Relaxed crystal structures

CoIn3 (P42/mnm), relaxed in PBE:
{"group": "P4_2/mnm", "cell": {"a": 6.887, "c": 7.155}, "sites": [["Co", "4f", 0.1519, 0.1519, 0], ["In", "4c", 0, 0.5, 0], ["In", "8j", 0.3456, 0.3456, 0.2571]]}

FeGa3 (P42/mnm), relaxed in PBE:
{"group": "P4_2/mnm", "cell": {"a": 6.265, "c": 6.571}, "sites": [["Fe", "4f", 0.1566, 0.1566, 0], ["Ga", "4c", 0, 0.5, 0], ["Ga", "8j", 0.3442, 0.3442, 0.2631]]}

ReGa2Ge (P42nm), no spin, relaxed in PBE:
{"group": "P4_2nm", "cell": {"a": 6.633, "c": 6.798}, "sites": [["Re", "4c", 0.1589, 0.1589, 0], ["Ga", "4b", 0, 0.5, -0.0043], ["Ge", "4c", 0.3427, 0.3427, 0.2694], ["Ga", "4c", 0.3446, 0.3446, 0.736]]}

CoAl3 (P42/mnm), relaxed in PBE:
{"group": "P4_2/mnm", "cell": {"a": 6.256, "c": 6.269}, "sites": [["Co", "4f", 0.15, 0.15, 0], ["Al", "4c", 0, 0.5, 0], ["Al", "8j", 0.3461, 0.3461, 0.2541]]}

CoZnAl2 (P42/mnm), relaxed in PBE:
{"group": "P4_2/mnm", "cell": {"a": 6.341, "c": 6.075}, "sites": [["Co", "4f", 0.1474, 0.1474, 0], ["Zn", "4c", 0, 0.5, 0], ["Al", "8j", 0.3404, 0.3404, 0.261]]}

CoGaAl2 (P42/mnm), relaxed in PBE:
{"group": "P4_2/mnm", "cell": {"a": 6.233, "c": 6.371}, "sites": [["Co", "4f", 0.1513, 0.1513, 0], ["Ga", "4c", 0, 0.5, 0], ["Al", "8j", 0.3458, 0.3458, 0.2562]]}

FeAl3 (P42/mnm), relaxed in PBE:
{"group": "P4_2/mnm", "cell": {"a": 6.278, "c": 6.347}, "sites": [["Fe", "4f", 0.1547, 0.1547, 0], ["Al", "4c", 0, 0.5, 0], ["Al", "8j", 0.344, 0.344, 0.2626]]}

LiCoAl2 (P42/mnm), relaxed in PBE:
{"group": "P4_2/mnm", "cell": {"a": 6.491, "c": 5.773}, "sites": [["Co", "4f", 0.1378, 0.1378, 0], ["Li", "4c", 0, 0.5, 0], ["Al", "8j", 0.3392, 0.3392, 0.2484]]}

CoAl2Si (P42/mnm), relaxed in PBE:
{"group": "P4_2/mnm", "cell": {"a": 5.953, "c": 6.713}, "sites": [["Co", "4f", 0.1548, 0.1548, 0], ["Si", "4c", 0, 0.5, 0], ["Al", "8j", 0.3338, 0.3338, 0.2687]]}
